Relaxed point defects in Li3Ga6N7 (R-3m)

Each is one defect in a periodic cell, named by the atoms that it adds and removes. Nearby atoms may have rearranged, and its site needn't be the most stable one. Unless it was free, the lattice is the bulk crystal's, which may come from another functional.

N in place of one Ga atom (Ga41Li21N50, charge -2, atomic moments summing to 1.4 μB), loosely relaxed in r2SCAN:
112
Lattice="-6.4768 -5.609 0 1.6192 -8.4136 0 -3.2384 -1.8697 18.4549" pbc="T T T"
Li -4.823 -10.296 0.468
Li -1.598 -10.3 0.476
Li -3.22 -7.491 0.465
Li -4.975 -4.769 0.51
Li -1.602 -4.684 0.468
Li 0.019 -1.721 0.507
Li 0.191 -7.589 0.584
Ga -3.23 -11.277 2.044
Ga -4.88 -8.401 2.023
Ga -1.589 -8.41 2.038
Ga -3.261 -5.598 2.027
Ga 0.017 -5.633 2.036
Ga -1.568 -2.783 2.042
N -6.462 -7.502 2.447
N -4.83 -4.679 2.45
N -4.842 -10.284 2.543
N -1.615 -10.291 2.541
N -3.237 -7.483 2.535
N -1.616 -4.674 2.535
N -0.01 -7.466 2.611
Ga -6.381 -5.668 2.856
Ga -1.666 -10.311 4.555
Ga -4.863 -10.218 4.566
Ga -3.304 -7.453 4.558
Ga -1.685 -4.631 4.553
Ga -0.073 -7.417 4.716
N -6.511 -5.587 4.806
N -1.682 -8.429 5.065
N -0.028 -5.513 5.093
N -3.288 -11.146 5.174
N -4.846 -8.4 5.182
N -3.213 -5.639 5.159
N -1.723 -2.815 5.175
Ga -6.526 -7.4 5.425
Ga -4.932 -4.685 5.415
Ga -1.777 -8.478 7.024
Ga -6.496 -10.994 7.059
Ga -3.214 -11.131 7.223
Ga -3.17 -5.684 7.209
Ga -1.736 -2.876 7.211
Ga -4.83 -8.445 7.27
N -6.532 -7.594 7.424
N -0.218 -7.326 7.359
N -4.739 -4.61 7.42
N -4.869 -10.317 7.829
N -1.615 -10.209 7.823
N -3.228 -7.525 7.796
N -1.624 -4.697 7.851
N -6.02 -13.324 8.38
Li -5.919 -5.922 8.437
Li -4.791 -11.888 9.29
Li -6.427 -9.502 9.288
Li -3.134 -9.223 9.298
Li -1.74 -6.483 9.257
Li -3.162 -3.861 9.294
Li -1.783 -1.113 9.253
N -3.189 -11.276 10.712
N -6.41 -11.234 10.72
N -4.799 -8.493 10.737
N -1.59 -8.449 10.722
N -6.404 -5.655 10.741
N -3.135 -5.608 10.729
N -1.564 -2.825 10.699
Ga -6.42 -13.124 11.237
Ga -6.39 -7.508 11.245
Ga -4.793 -10.317 11.337
Ga -1.586 -10.322 11.302
Ga -3.233 -7.476 11.252
Ga -4.796 -4.745 11.268
Ga -1.546 -4.687 11.321
N -6.429 -13.112 13.29
N -8.043 -10.314 13.332
N -4.813 -10.315 13.341
N -1.578 -10.314 13.32
N -6.422 -7.509 13.301
N -3.204 -7.496 13.3
N -4.81 -4.715 13.312
Ga -6.427 -11.258 13.842
Ga -3.198 -11.267 13.825
Ga -8.032 -8.439 13.819
Ga -4.807 -8.438 13.829
Ga -1.578 -8.424 13.8
Ga -6.436 -5.645 13.81
Ga -3.192 -5.638 13.833
N -3.233 -11.263 15.812
N -8.027 -8.45 15.807
N -1.587 -8.395 15.8
N -6.434 -11.238 15.866
N -4.803 -8.434 15.866
N -6.448 -5.645 15.85
N -3.209 -5.623 15.866
Ga -1.587 -10.297 16.33
Ga -6.446 -13.113 16.398
Ga -8.063 -10.298 16.401
Ga -4.814 -10.301 16.402
Ga -6.433 -7.509 16.41
Ga -3.196 -7.486 16.412
Ga -4.844 -4.7 16.412
Li -8.071 -14.055 17.908
Li -3.197 -11.226 17.903
Li -8.082 -8.418 17.898
Li -6.441 -11.234 17.952
Li -4.776 -8.457 18.003
Li -6.495 -5.652 17.989
Li -3.211 -5.577 17.994
N -3.216 -1.882 18.191
N -6.463 -13.1 18.411
N -8.059 -10.291 18.408
N -4.814 -10.304 18.445
N -6.44 -7.513 18.411
N -3.197 -7.488 18.446
N -4.853 -4.689 18.415

N in place of one Ga atom (Ga41Li21N50, charge -4), loosely relaxed in r2SCAN:
112
Lattice="-6.4768 -5.609 0 1.6192 -8.4136 0 -3.2384 -1.8697 18.4549" pbc="T T T"
Li -1.646 -10.217 0.414
Li -1.611 -4.723 0.442
Li -4.858 -10.226 0.458
Li -3.181 -7.493 0.454
Li 0.081 -7.484 0.514
Li -0.069 -1.712 0.81
Li -4.702 -13.705 1.907
Ga -3.218 -11.27 1.931
Ga -4.775 -8.412 2.043
Ga -1.5 -8.37 2.024
Ga -3.356 -5.65 1.98
Ga -1.833 -2.951 1.977
Ga 0.014 -5.561 2.061
N -4.768 -10.32 2.527
N -1.643 -10.235 2.518
N -3.121 -7.511 2.528
N 0.036 -7.409 2.528
N -1.71 -4.801 2.511
N -5.888 -6.926 2.623
N -4.705 -4.55 2.612
N -0.166 -2.711 2.598
Ga -4.817 -10.25 4.535
Ga 0.068 -7.454 4.484
Ga -6.39 -7.407 4.461
Ga -3.194 -7.445 4.533
Ga -4.838 -4.644 4.513
Ga -1.607 -4.627 4.514
Ga -1.596 -10.252 4.55
N -3.203 -11.179 5.131
N -4.798 -8.393 5.113
N -1.567 -8.379 5.097
N -3.21 -5.587 5.119
N 0.028 -5.566 5.076
N -1.59 -2.753 5.106
N -6.446 -5.546 5.169
Ga -6.453 -11.184 7.086
Ga -3.21 -11.182 7.117
Ga -4.83 -8.38 7.1
Ga -1.583 -8.376 7.102
Ga -6.452 -5.566 7.124
Ga -3.21 -5.578 7.104
Ga -1.592 -2.763 7.095
N -4.842 -10.249 7.732
N -1.593 -10.238 7.742
N -6.45 -7.445 7.742
N -3.211 -7.448 7.732
N -1.593 -4.635 7.72
N -6.462 -13.038 7.752
N -4.824 -4.634 7.756
Li -6.463 -9.327 9.136
Li -1.581 -6.531 9.145
Li -4.864 -12.093 9.164
Li -3.229 -9.281 9.158
Li -0.003 -9.334 9.157
Li -4.834 -6.508 9.152
Li -3.234 -3.734 9.152
N -6.469 -11.19 10.697
N -3.242 -11.194 10.711
N -4.845 -8.386 10.694
N -1.615 -8.383 10.706
N -6.475 -5.584 10.697
N -3.236 -5.584 10.685
N -1.619 -2.781 10.703
Ga -6.473 -13.057 11.271
Ga -1.625 -10.254 11.266
Ga -4.859 -10.248 11.278
Ga -6.472 -7.453 11.256
Ga -3.236 -7.443 11.276
Ga -4.858 -4.652 11.267
Ga -1.621 -4.652 11.263
N -6.475 -13.057 13.3
N -8.105 -10.267 13.29
N -4.865 -10.253 13.313
N -1.627 -10.259 13.289
N -6.473 -7.463 13.281
N -3.241 -7.447 13.305
N -4.862 -4.666 13.297
Ga -3.24 -11.211 13.833
Ga -8.094 -8.394 13.82
Ga -1.618 -8.39 13.837
Ga -6.484 -5.603 13.836
Ga -6.487 -11.19 13.854
Ga -4.852 -8.381 13.855
Ga -3.238 -5.583 13.865
N -3.256 -11.249 15.813
N -8.089 -8.391 15.786
N -1.609 -8.383 15.817
N -6.515 -5.631 15.833
N -6.494 -11.173 15.862
N -4.831 -8.379 15.863
N -3.243 -5.572 15.879
Ga -6.485 -13.064 16.427
Ga -4.83 -10.265 16.394
Ga -1.612 -10.278 16.44
Ga -4.927 -4.707 16.443
Ga -8.126 -10.184 16.481
Ga -6.508 -7.498 16.464
Ga -3.181 -7.443 16.468
Li -3.229 -11.249 17.931
Li -6.483 -11.143 17.917
Li -4.779 -8.429 17.952
Li -7.936 -14.101 18.126
Li -3.259 -5.482 18.085
Li -6.696 -5.728 18.162
N -1.711 -10.297 18.298
N -6.489 -12.955 18.386
N -4.826 -10.265 18.387
N -8.087 -10.207 18.443
Li -8.15 -8.2 18.371
N -6.396 -7.549 18.405
N -3.188 -7.442 18.429
N -4.972 -4.707 18.4

N in place of one Ga atom (Ga41Li21N50, charge +1, atomic moments summing to 0.7 μB), loosely relaxed in r2SCAN:
112
Lattice="-6.4768 -5.609 0 1.6192 -8.4136 0 -3.2384 -1.8697 18.4549" pbc="T T T"
Li -4.859 -10.287 0.443
Li -1.618 -10.279 0.442
Li -3.247 -7.478 0.443
Li -1.622 -4.673 0.438
Li 0.077 -7.521 0.531
Li -4.936 -4.723 0.531
Li -0.006 -1.778 0.53
Ga -3.229 -11.213 1.995
Ga -4.861 -8.425 1.997
Ga -1.633 -8.408 1.998
Ga -3.227 -5.612 2.001
Ga -0.005 -5.598 2.001
Ga -1.63 -2.814 2.001
N -6.483 -7.56 2.545
N -0.075 -7.435 2.544
Ga -6.478 -5.609 2.51
N -4.788 -4.632 2.543
N -4.853 -10.29 2.567
N -1.62 -10.271 2.568
N -3.255 -7.481 2.568
N -1.622 -4.672 2.569
Ga -4.863 -10.277 4.584
Ga -1.626 -10.283 4.583
Ga -6.474 -7.501 4.6
Ga -3.237 -7.476 4.585
Ga -0.028 -7.467 4.596
N -6.478 -5.607 4.57
Ga -4.84 -4.654 4.594
Ga -1.62 -4.67 4.59
N -3.25 -11.217 5.144
N -4.851 -8.407 5.146
N -1.618 -8.423 5.141
N -3.239 -5.603 5.133
N -0.002 -5.61 5.136
N -1.617 -2.802 5.135
Ga -6.423 -11.224 7.121
Ga -3.372 -11.216 7.136
Ga -1.548 -8.527 7.137
Ga -4.781 -8.307 7.14
Ga -3.249 -5.66 7.114
Ga -1.658 -2.762 7.116
N -6.468 -5.623 7.372
N -6.131 -13.315 7.638
N -6.464 -7.047 7.626
N -5.249 -4.886 7.635
N -1.62 -4.664 7.734
N -1.693 -10.383 7.754
N -4.918 -10.181 7.762
N -3.115 -7.474 7.754
Li -4.87 -12.266 9.34
Li -6.414 -9.619 9.337
Li -3.227 -9.36 9.299
Li -7.993 -6.476 9.343
Li -4.928 -6.48 9.342
Li -1.881 -6.486 9.342
Li -3.044 -3.539 9.344
N -6.476 -11.221 10.709
N -3.23 -11.219 10.703
N -4.864 -8.418 10.698
N -1.622 -8.403 10.707
N -6.478 -5.608 10.719
N -3.244 -5.61 10.706
N -1.618 -2.802 10.711
Ga -6.492 -13.079 11.326
Ga -4.849 -10.286 11.32
Ga -1.622 -10.263 11.326
Ga -6.478 -7.49 11.318
Ga -3.258 -7.484 11.324
Ga -4.852 -4.664 11.321
Ga -1.625 -4.673 11.331
N -6.48 -13.086 13.339
N -8.102 -10.285 13.338
N -4.861 -10.282 13.334
N -1.623 -10.279 13.335
N -6.479 -7.481 13.333
N -3.247 -7.477 13.336
N -4.861 -4.674 13.334
Ga -6.478 -5.613 13.846
Ga -6.477 -11.219 13.851
Ga -3.24 -11.221 13.851
Ga -8.097 -8.413 13.85
Ga -4.86 -8.415 13.853
Ga -1.623 -8.411 13.852
Ga -3.243 -5.611 13.853
N -6.476 -11.217 15.882
N -3.249 -11.227 15.862
N -8.085 -8.419 15.861
N -4.849 -8.414 15.884
N -1.622 -8.401 15.863
N -6.48 -5.617 15.882
N -3.243 -5.604 15.884
Ga -6.483 -13.091 16.401
Ga -8.1 -10.276 16.403
Ga -4.853 -10.284 16.404
Ga -1.622 -10.282 16.417
Ga -6.475 -7.487 16.41
Ga -3.235 -7.47 16.413
Ga -4.87 -4.672 16.41
Li -8.096 -14.038 17.952
Li -6.478 -11.218 17.95
Li -3.227 -11.21 17.951
Li -8.111 -8.406 17.951
Li -4.827 -8.431 17.98
Li -6.511 -5.628 17.978
Li -3.241 -5.571 17.978
N -6.483 -13.086 18.44
N -8.095 -10.279 18.441
N -4.858 -10.287 18.441
N -1.621 -10.283 18.364
N -6.473 -7.489 18.442
N -3.234 -7.468 18.444
N -4.872 -4.673 18.443

N in place of one Ga atom (Ga41Li21N50, charge -1, atomic moments summing to 0.7 μB), loosely relaxed in r2SCAN:
112
Lattice="-6.4768 -5.609 0 1.6192 -8.4136 0 -3.2384 -1.8697 18.4549" pbc="T T T"
Li -4.824 -10.294 0.459
Li -1.602 -10.303 0.467
Li -3.228 -7.488 0.458
Li -4.979 -4.769 0.513
Li -1.61 -4.682 0.461
Li 0.016 -1.72 0.507
Li 0.183 -7.584 0.573
Ga -3.229 -11.277 2.037
Ga -4.879 -8.405 2.016
Ga -1.597 -8.417 2.009
Ga -3.257 -5.6 2.023
Ga 0.016 -5.626 2.009
Ga -1.567 -2.785 2.033
N -4.845 -10.29 2.548
N -1.612 -10.29 2.547
N -6.46 -7.51 2.46
N -3.233 -7.488 2.543
N -4.823 -4.677 2.469
N -1.61 -4.676 2.543
N -0.015 -7.466 2.599
Ga -6.37 -5.676 2.839
Ga -1.644 -10.317 4.548
Ga -1.675 -4.64 4.548
Ga -4.85 -10.231 4.557
Ga -3.296 -7.459 4.551
Ga -0.084 -7.412 4.614
N -6.527 -5.578 4.81
N -1.655 -8.425 5.097
N -0.016 -5.54 5.126
N -3.269 -11.145 5.179
N -4.832 -8.413 5.192
N -3.21 -5.644 5.15
N -1.702 -2.826 5.182
Ga -6.512 -7.398 5.406
Ga -4.931 -4.685 5.382
Ga -1.811 -8.53 7.029
Ga -6.471 -10.927 7.065
Ga -3.195 -11.158 7.215
Ga -3.164 -5.682 7.172
Ga -1.716 -2.891 7.203
Ga -4.811 -8.447 7.259
N -6.516 -7.601 7.429
N -4.744 -4.634 7.415
N -0.195 -7.33 7.549
N -4.836 -10.318 7.837
N -1.595 -10.233 7.832
N -3.205 -7.518 7.799
N -1.619 -4.719 7.846
N -5.798 -13.419 8.197
Li -5.762 -6.019 8.575
Li -4.716 -11.864 9.317
Li -6.395 -9.491 9.325
Li -3.143 -9.24 9.328
Li -1.878 -6.427 9.31
Li -3.14 -3.828 9.322
Li -1.752 -1.189 9.281
N -3.203 -11.26 10.705
N -6.42 -11.233 10.693
N -4.819 -8.481 10.729
N -1.601 -8.434 10.695
N -6.438 -5.637 10.696
N -3.159 -5.597 10.726
N -1.58 -2.819 10.69
Ga -6.447 -13.107 11.258
Ga -4.81 -10.307 11.346
Ga -1.6 -10.306 11.308
Ga -6.409 -7.498 11.257
Ga -3.251 -7.472 11.267
Ga -4.815 -4.73 11.273
Ga -1.555 -4.682 11.325
N -6.443 -13.105 13.289
N -8.056 -10.305 13.323
N -4.83 -10.305 13.338
N -1.593 -10.305 13.313
N -6.437 -7.495 13.293
N -3.217 -7.489 13.297
N -4.83 -4.71 13.3
Ga -3.213 -11.26 13.825
Ga -6.442 -11.25 13.845
Ga -8.047 -8.43 13.818
Ga -4.822 -8.428 13.832
Ga -1.592 -8.418 13.807
Ga -6.451 -5.635 13.826
Ga -3.207 -5.629 13.833
N -3.241 -11.259 15.808
N -8.037 -8.445 15.802
N -1.596 -8.392 15.8
N -6.444 -11.235 15.863
N -4.813 -8.429 15.864
N -6.458 -5.641 15.853
N -3.22 -5.619 15.861
Ga -1.596 -10.295 16.334
Ga -6.456 -13.109 16.399
Ga -8.074 -10.293 16.397
Ga -4.823 -10.298 16.394
Ga -6.444 -7.506 16.41
Ga -3.205 -7.482 16.405
Ga -4.852 -4.695 16.41
Li -8.076 -14.053 17.904
Li -6.447 -11.231 17.947
Li -3.203 -11.225 17.901
Li -8.09 -8.416 17.898
Li -4.785 -8.454 17.996
Li -6.502 -5.651 17.986
Li -3.218 -5.574 17.99
N -3.223 -1.88 18.194
N -6.468 -13.099 18.415
N -8.066 -10.289 18.41
N -4.82 -10.303 18.442
N -6.447 -7.511 18.414
N -3.204 -7.485 18.443
N -4.857 -4.687 18.417

N in place of one Ga atom (Ga41Li21N50, charge -3, atomic moments summing to 0.7 μB), loosely relaxed in r2SCAN:
112
Lattice="-6.4768 -5.609 0 1.6192 -8.4136 0 -3.2384 -1.8697 18.4549" pbc="T T T"
Li -4.846 -10.242 0.384
Li -1.624 -10.222 0.426
Li -3.131 -7.459 0.421
Li -1.572 -4.684 0.434
Li 0.116 -7.507 0.511
Li 0.007 -1.748 0.684
Ga -3.258 -11.261 1.918
Ga -4.626 -8.453 1.936
Ga -1.482 -8.377 2.027
Ga -3.321 -5.572 1.951
Ga 0.001 -5.583 2.013
Li -6.332 -5.385 1.995
Ga -1.79 -2.855 1.99
N -4.853 -10.261 2.514
N -1.713 -10.236 2.514
N -3.089 -7.45 2.499
N 0.039 -7.386 2.528
N -1.637 -4.678 2.523
N -5.726 -7.132 2.594
N -4.724 -4.539 2.606
N -0.589 -1.692 2.817
Ga -1.657 -10.271 4.544
Ga -3.259 -7.46 4.514
Ga 0.023 -7.462 4.486
Ga -4.868 -4.653 4.51
Ga -4.872 -10.26 4.552
Ga -1.653 -4.669 4.552
Ga -6.553 -7.408 4.728
N -3.265 -11.189 5.126
N -4.883 -8.399 5.098
N -1.616 -8.395 5.078
N -3.256 -5.614 5.109
N -0.015 -5.584 5.089
N -6.478 -5.538 5.172
N -1.693 -2.826 5.16
Ga -6.492 -11.214 7.105
Ga -3.251 -11.199 7.124
Ga -4.863 -8.412 7.115
Ga -1.626 -8.398 7.092
Ga -3.25 -5.608 7.109
Ga -6.483 -5.561 7.152
Ga -1.664 -2.812 7.158
N -6.506 -13.067 7.749
N -4.885 -10.275 7.733
N -1.645 -10.251 7.749
N -6.497 -7.465 7.673
N -3.253 -7.475 7.722
N -1.635 -4.682 7.743
N -4.85 -4.65 7.76
Li -4.867 -12.079 9.199
Li -6.465 -9.385 9.172
Li -3.224 -9.285 9.17
Li -0.074 -9.296 9.172
Li -4.818 -6.536 9.18
Li -1.596 -6.527 9.159
Li -3.317 -3.792 9.19
N -6.459 -11.199 10.702
N -3.233 -11.214 10.709
N -4.836 -8.397 10.69
N -1.605 -8.398 10.703
N -6.469 -5.596 10.697
N -3.231 -5.595 10.693
N -1.607 -2.795 10.705
Ga -6.464 -13.069 11.274
Ga -4.844 -10.259 11.281
Ga -1.614 -10.274 11.264
Ga -6.466 -7.463 11.255
Ga -3.226 -7.457 11.278
Ga -4.857 -4.669 11.281
Ga -1.614 -4.661 11.268
N -6.452 -13.069 13.303
N -8.084 -10.272 13.301
N -4.841 -10.262 13.312
N -1.607 -10.27 13.29
N -6.451 -7.468 13.289
N -3.218 -7.459 13.307
N -4.843 -4.674 13.309
Ga -6.461 -11.201 13.835
Ga -3.217 -11.217 13.827
Ga -8.073 -8.396 13.816
Ga -4.831 -8.391 13.844
Ga -1.594 -8.403 13.827
Ga -6.462 -5.609 13.839
Ga -3.217 -5.595 13.852
N -6.454 -11.186 15.847
N -3.221 -11.246 15.818
N -8.051 -8.388 15.798
N -1.579 -8.401 15.816
N -4.801 -8.387 15.858
N -6.476 -5.618 15.853
N -3.212 -5.583 15.877
Ga -6.468 -13.069 16.415
Ga -4.801 -10.269 16.381
Ga -1.585 -10.285 16.443
Ga -8.076 -10.202 16.423
Ga -6.459 -7.487 16.443
Ga -3.151 -7.467 16.442
Ga -4.881 -4.694 16.427
Li -3.206 -11.243 17.936
Li -6.44 -11.146 17.898
Li -4.742 -8.424 17.945
Li -3.218 -5.515 17.983
Li -6.636 -5.698 18.124
Li -7.878 -14.136 18.153
N -1.665 -10.323 18.317
Li -8.087 -8.194 18.251
N -6.459 -12.957 18.382
N -4.796 -10.267 18.384
N -8.05 -10.223 18.397
N -6.348 -7.518 18.402
N -3.163 -7.454 18.416
N -4.889 -4.693 18.43

Li in place of one N atom (Ga42Li22N48, charge +2), loosely relaxed in r2SCAN:
112
Lattice="-6.4768 -5.609 0 1.6192 -8.4136 0 -3.2384 -1.8697 18.4549" pbc="T T T"
Li -4.859 -10.285 0.449
Li -0.005 -7.479 0.441
Li -4.856 -4.676 0.445
Li -0.001 -1.877 0.442
Li -1.619 -10.285 0.454
Li -3.237 -7.48 0.451
Li -1.617 -4.678 0.455
Ga -3.241 -11.216 2.003
Ga -4.851 -8.416 2.002
Ga -1.623 -8.422 2.006
Ga -6.478 -5.613 1.98
Ga -3.233 -5.615 2.009
Ga 0.002 -5.608 2.004
Ga -1.622 -2.809 2.011
N -4.86 -10.281 2.542
N -1.624 -10.288 2.545
N -6.476 -7.476 2.531
N -3.238 -7.48 2.546
N 0.001 -7.483 2.533
N -4.864 -4.677 2.529
N -1.618 -4.676 2.548
Ga -6.472 -7.456 4.546
Ga 0.006 -7.492 4.547
Ga -4.872 -4.679 4.537
Ga -4.859 -10.278 4.577
Ga -1.622 -10.29 4.583
Ga -3.243 -7.471 4.585
Ga -1.606 -4.671 4.587
N -3.254 -11.236 5.094
N -4.875 -8.4 5.095
N -1.613 -8.424 5.092
N -3.256 -5.587 5.082
N 0.017 -5.625 5.087
N -1.598 -2.783 5.084
Li -6.464 -5.598 6.424
Ga -6.46 -11.239 7.12
Ga -3.269 -11.243 7.135
Ga -4.861 -8.379 7.134
Ga -1.586 -8.435 7.13
Ga -3.257 -5.608 7.118
Ga -1.604 -2.786 7.122
N -6.396 -13.135 7.648
N -4.871 -10.254 7.712
N -1.64 -10.309 7.706
N -3.208 -7.478 7.702
N -6.481 -7.386 7.663
N -4.937 -4.721 7.672
N -1.619 -4.672 7.676
Ga -6.479 -5.615 8.564
Li -6.525 -9.382 9.184
Li -3.246 -9.347 9.228
Li -1.613 -6.489 9.18
Li -3.205 -3.779 9.182
Li -4.858 -11.527 9.3
Li -0.548 -9.681 9.298
Li -4.302 -6.84 9.294
N -6.479 -5.613 10.545
N -6.458 -11.191 10.686
N -3.272 -11.202 10.71
N -1.621 -8.453 10.707
N -4.825 -8.397 10.703
N -3.224 -5.641 10.685
N -1.655 -2.804 10.689
Ga -6.505 -13.068 11.234
Ga -6.484 -7.509 11.233
Ga -4.834 -4.663 11.235
Ga -1.624 -4.674 11.278
Ga -1.661 -10.312 11.365
Ga -4.868 -10.236 11.362
Ga -3.201 -7.496 11.362
N -6.466 -13.097 13.268
N -8.1 -10.286 13.307
N -6.48 -7.465 13.269
N -4.875 -4.686 13.269
N -4.867 -10.274 13.35
N -1.63 -10.296 13.353
N -3.229 -7.481 13.351
Ga -6.485 -11.232 13.819
Ga -3.253 -11.238 13.836
Ga -8.084 -8.419 13.818
Ga -4.865 -8.4 13.837
Ga -1.6 -8.42 13.836
Ga -6.478 -5.613 13.829
Ga -3.244 -5.602 13.82
N -6.478 -11.228 15.858
N -3.239 -11.228 15.866
N -8.087 -8.417 15.858
N -4.86 -8.412 15.866
N -1.611 -8.415 15.865
N -6.475 -5.613 15.861
N -3.241 -5.606 15.859
Ga -6.474 -13.089 16.396
Ga -8.096 -10.285 16.382
Ga -4.862 -10.286 16.38
Ga -1.617 -10.288 16.374
Ga -6.478 -7.478 16.396
Ga -3.237 -7.476 16.379
Ga -4.86 -4.679 16.397
Li -8.096 -14.026 17.939
Li -6.476 -11.22 17.945
Li -3.24 -11.22 17.94
Li -8.095 -8.417 17.942
Li -4.857 -8.415 17.942
Li -3.237 -5.613 17.945
Li -6.475 -5.611 17.954
N -6.477 -13.09 18.43
N -8.095 -10.285 18.426
N -4.858 -10.286 18.426
N -6.477 -7.48 18.432
N -3.237 -7.481 18.426
N -4.858 -4.678 18.432
N -3.239 -1.873 18.42

Li in place of one N atom (Ga42Li22N48, charge +4), loosely relaxed in r2SCAN:
112
Lattice="-6.4768 -5.609 0 1.6192 -8.4136 0 -3.2384 -1.8697 18.4549" pbc="T T T"
N 0.034 -5.67 0.038
N -1.632 -8.409 0.072
N -3.222 -5.572 0.065
N -4.941 -8.332 0.284
N -1.538 -2.722 0.261
Li -4.861 -10.262 0.56
Li -1.696 -10.292 0.589
Li -0.03 -7.505 0.648
Li -4.75 -4.63 0.604
Li -1.597 -4.634 0.576
Li -3.228 -7.499 0.665
Li -0.002 -1.859 0.911
Ga -3.267 -11.217 2.122
Ga -1.626 -8.447 2.144
Ga -3.205 -5.626 2.14
Ga 0.006 -5.606 2.134
Ga -4.851 -8.429 2.208
Ga -1.651 -2.808 2.175
N -4.861 -10.322 2.704
N -1.669 -10.295 2.705
N -3.21 -7.482 2.711
N -0.02 -7.481 2.675
N -4.83 -4.666 2.656
N -1.61 -4.69 2.698
N -6.496 -7.521 2.831
Ga -6.468 -5.624 2.921
Ga -4.839 -10.325 4.704
Ga -1.628 -10.285 4.697
Ga -3.234 -7.511 4.697
Ga -1.612 -4.672 4.693
Ga -6.506 -7.592 4.822
Ga -0.095 -7.44 4.792
Ga -4.747 -4.611 4.77
N -6.458 -5.594 5.038
N -4.841 -8.459 5.214
N -3.205 -5.643 5.203
N -0.001 -5.593 5.241
N -3.212 -11.199 5.313
N -1.633 -8.454 5.296
N -1.68 -2.831 5.315
Ga -6.423 -5.598 7.124
Ga -6.475 -11.219 7.222
Ga -4.865 -8.438 7.166
Ga -3.198 -5.679 7.158
Ga -3.244 -11.232 7.326
Ga -1.614 -8.448 7.3
Ga -1.632 -2.847 7.319
N -6.477 -7.455 7.737
N -6.429 -13.11 7.751
N -3.25 -7.505 7.81
N -4.823 -4.72 7.783
N -4.865 -10.285 7.869
N -1.627 -4.721 7.884
N -1.618 -10.32 8.135
Li -3.557 -9.038 9.114
Li -4.859 -6.616 9.095
Li -7.727 -6.249 9.082
Li -3.259 -4.258 9.1
Li -5.025 -12.198 9.178
Li -6.365 -9.466 9.152
Li -1.605 -6.632 9.185
Ga -1.61 -10.254 10.321
N -4.849 -8.387 10.553
N -1.621 -8.363 10.597
N -6.491 -5.575 10.62
N -6.483 -11.222 10.657
N -3.257 -5.605 10.767
N -3.206 -11.188 11.008
N -1.638 -2.788 11.002
Ga -6.505 -13.092 11.238
Ga -4.944 -10.198 11.199
Ga -3.242 -7.517 11.233
Ga -6.376 -7.417 11.185
Ga -4.895 -4.715 11.183
Ga -1.611 -4.738 11.161
Ga -3.157 -11.088 13.034
Ga -8.149 -8.319 13.032
N -6.482 -13.05 13.213
N -4.851 -10.198 13.206
N -6.437 -7.456 13.197
N -3.288 -7.472 13.226
N -4.904 -4.619 13.45
N -8.062 -10.25 13.468
N -1.598 -10.197 13.626
Ga -3.252 -5.632 13.656
Ga -6.332 -11.228 13.755
Ga -1.638 -8.263 13.754
Ga -6.586 -5.662 13.763
Ga -4.881 -8.392 13.859
Ga -8.018 -10.164 15.546
Ga -1.613 -10.233 15.555
Ga -4.928 -4.547 15.554
N -6.392 -11.176 15.803
N -1.638 -8.287 15.821
N -6.526 -5.591 15.797
N -3.241 -5.519 15.816
N -4.875 -8.354 15.87
N -3.16 -11.171 16.129
N -8.169 -8.377 16.143
Ga -6.472 -13.026 16.408
Ga -4.804 -10.227 16.42
Ga -6.521 -7.437 16.428
Ga -3.272 -7.375 16.404
Li -3.228 -3.829 17.115
Li -8.106 -13.988 17.798
Li -3.475 -11.404 17.938
Li -6.64 -11.077 17.891
Li -6.3 -5.492 17.893
Li -7.859 -8.587 17.959
Li -4.866 -8.402 18.018
Li -3.225 -5.586 18.063
N -6.51 -13.117 18.453
